Relaxed structures from a DFT study of CH3C(CH2)CH3 adsorbed on Si-terminated Mo5Si3(110)

They can include metastable forms and reference structures, such as a clean host or a free molecule. Learned potentials proposed many of the starting structures, and made any amorphous part.

A slab (C4H8Mo30Si24), relaxed in rev-vdW-DF2 with the first 21 atoms held:
66
Lattice="10.0396 0 0 -0.743 10.012 0 0 0 25" pbc="T T F"
Si 9.141 0.834 6
Si 7.344 2.503 6
Si 5.547 4.172 6
Si 3.75 5.84 6
Si 1.953 7.509 6
Si 0.156 9.178 6
Mo 6.842 0.161 7.01
Mo 1.4 1.508 7.01
Mo 3.248 3.498 7.01
Mo 7.846 4.845 7.01
Mo -0.346 6.835 7.01
Mo 4.251 8.183 7.01
Si 4.121 0.834 7.129
Si 0.527 4.172 7.129
Si 6.973 7.509 7.129
Mo 8.93 2.409 8.058
Mo 5.758 2.597 8.058
Mo 5.335 5.746 8.058
Mo 2.164 5.935 8.058
Mo 1.741 9.083 8.058
Mo 8.61 9.272 8.058
Mo 5.009 0.026 9.43
Si 0.746 0.802 9.372
Si 7.501 0.826 9.385
Mo 3.234 1.649 9.421
Mo 1.405 3.347 9.419
Si 3.872 4.17 9.374
Si 7.239 4.155 9.379
Mo -0.344 4.998 9.428
Mo 7.849 6.688 9.437
Si 0.269 7.542 9.385
Si 3.609 7.526 9.379
Mo 6.089 8.321 9.437
Mo 5.734 2.582 10.721
Mo 5.349 5.761 10.73
Mo 2.153 5.91 10.72
Mo 8.948 2.441 10.768
Mo 1.774 9.103 10.769
Mo 8.584 9.246 10.84
Mo 6.771 0.148 11.707
Mo 1.438 1.554 11.653
Mo 3.245 3.494 11.728
Mo 7.849 4.866 11.731
Mo -0.35 6.761 11.707
Mo 4.271 8.187 11.732
Si 4.103 0.846 11.85
Si 0.539 4.156 11.846
Si 6.977 7.512 11.856
Si 7.281 2.487 12.743
Si 1.941 7.441 12.749
Si 9.098 0.868 12.814
Si 5.544 4.174 12.755
Si 3.754 5.836 12.755
Si 0.196 9.141 12.802
C -0.146 9.517 14.648
C 9.509 0.574 14.705
H 0.865 2.26 14.842
H 7.152 9.124 14.986
H -0.449 8.583 15.147
H 0.781 9.873 15.129
C -0.037 1.875 15.344
H 9.233 2.664 15.302
C 8.284 0.034 15.449
H 7.466 0.771 15.464
H 0.211 1.698 16.405
H 7.814 9.813 16.494

A slab (C4H8Mo30Si24), relaxed in rev-vdW-DF2 with the first 21 atoms held:
66
Lattice="10.0396 0 0 -0.743 10.012 0 0 0 25" pbc="T T F"
Si 9.141 0.834 6
Si 7.344 2.503 6
Si 5.547 4.172 6
Si 3.75 5.84 6
Si 1.953 7.509 6
Si 0.156 9.178 6
Mo 6.842 0.161 7.01
Mo 1.4 1.508 7.01
Mo 3.248 3.498 7.01
Mo 7.846 4.845 7.01
Mo -0.346 6.835 7.01
Mo 4.251 8.183 7.01
Si 4.121 0.834 7.129
Si 0.527 4.172 7.129
Si 6.973 7.509 7.129
Mo 8.93 2.409 8.058
Mo 5.758 2.597 8.058
Mo 5.335 5.746 8.058
Mo 2.164 5.935 8.058
Mo 1.741 9.083 8.058
Mo 8.61 9.272 8.058
Mo 4.998 0.008 9.42
Si 0.794 0.818 9.379
Si 7.465 0.834 9.374
Mo 3.251 1.66 9.429
Mo 1.404 3.351 9.437
Si 3.864 4.204 9.387
Si 7.203 4.189 9.379
Mo -0.356 4.984 9.436
Mo 7.861 6.702 9.43
Si 0.314 7.5 9.384
Si 3.598 7.476 9.371
Mo 6.086 8.325 9.42
Mo 8.944 2.423 10.73
Mo 5.746 2.573 10.72
Mo 8.585 9.258 10.72
Mo 5.368 5.768 10.77
Mo 2.14 5.91 10.842
Mo 1.759 9.116 10.767
Mo 4.289 8.233 11.649
Mo 6.84 0.159 11.73
Mo 1.405 1.529 11.73
Mo 3.243 3.425 11.712
Mo 7.865 4.85 11.731
Mo -0.419 6.825 11.705
Si 4.132 0.82 11.848
Si 6.952 7.522 11.849
Si 0.53 4.175 11.854
Si 5.538 4.103 12.747
Si 0.093 9.161 12.744
Si 9.14 0.836 12.756
Si 7.35 2.499 12.755
Si 3.793 5.795 12.803
Si 1.913 7.542 12.812
C 3.546 6.284 14.638
C 2.292 7.2 14.7
H 0.9 5.505 14.814
H 4.452 6.817 14.97
H 3.42 9.055 15.005
H 3.429 5.386 15.267
C 1.117 6.451 15.337
H 0.199 7.058 15.328
C 2.575 8.505 15.449
H 1.697 9.17 15.444
H 1.36 6.208 16.387
H 2.825 8.284 16.502

A slab (C4H8Mo30Si24), relaxed in rev-vdW-DF2 with the first 21 atoms held:
66
Lattice="10.0396 0 0 -0.743 10.012 0 0 0 25" pbc="T T F"
Si 9.141 0.834 6
Si 7.344 2.503 6
Si 5.547 4.172 6
Si 3.75 5.84 6
Si 1.953 7.509 6
Si 0.156 9.178 6
Mo 6.842 0.161 7.01
Mo 1.4 1.508 7.01
Mo 3.248 3.498 7.01
Mo 7.846 4.845 7.01
Mo -0.346 6.835 7.01
Mo 4.251 8.183 7.01
Si 4.121 0.834 7.129
Si 0.527 4.172 7.129
Si 6.973 7.509 7.129
Mo 8.93 2.409 8.058
Mo 5.758 2.597 8.058
Mo 5.335 5.746 8.058
Mo 2.164 5.935 8.058
Mo 1.741 9.083 8.058
Mo 8.61 9.272 8.058
Mo 5.01 0.021 9.42
Si 0.742 0.842 9.386
Si 7.499 0.865 9.371
Mo 3.233 1.641 9.429
Mo 1.411 3.358 9.437
Si 7.231 4.138 9.384
Si 3.892 4.154 9.379
Mo -0.348 4.992 9.437
Mo 7.843 6.682 9.43
Si 0.261 7.525 9.379
Si 3.626 7.511 9.374
Mo 6.094 8.333 9.42
Mo 5.348 5.771 10.72
Mo 2.151 5.92 10.73
Mo 1.765 9.097 10.72
Mo 8.953 2.435 10.842
Mo 5.727 2.577 10.767
Mo 8.59 9.239 10.769
Mo 6.795 0.119 11.649
Mo 1.472 1.517 11.711
Mo 3.227 3.492 11.73
Mo 7.851 4.918 11.706
Mo -0.35 6.815 11.731
Mo 4.254 8.185 11.729
Si 4.137 0.824 11.848
Si 6.958 7.528 11.849
Si 0.524 4.168 11.854
Si 5.559 4.235 12.744
Si 0.223 9.192 12.747
Si 9.188 0.795 12.803
Si 7.307 2.539 12.812
Si 3.747 5.842 12.756
Si 1.957 7.503 12.755
C 8.694 1.014 14.64
C 7.664 2.177 14.701
H 9.213 3.727 14.848
H 8.254 0.066 14.99
H 5.922 0.874 14.972
H 9.584 1.224 15.254
C 6.382 1.764 15.429
H 5.635 2.574 15.42
C 8.289 3.411 15.359
H 7.595 4.265 15.356
H 8.544 3.179 16.409
H 6.611 1.528 16.484
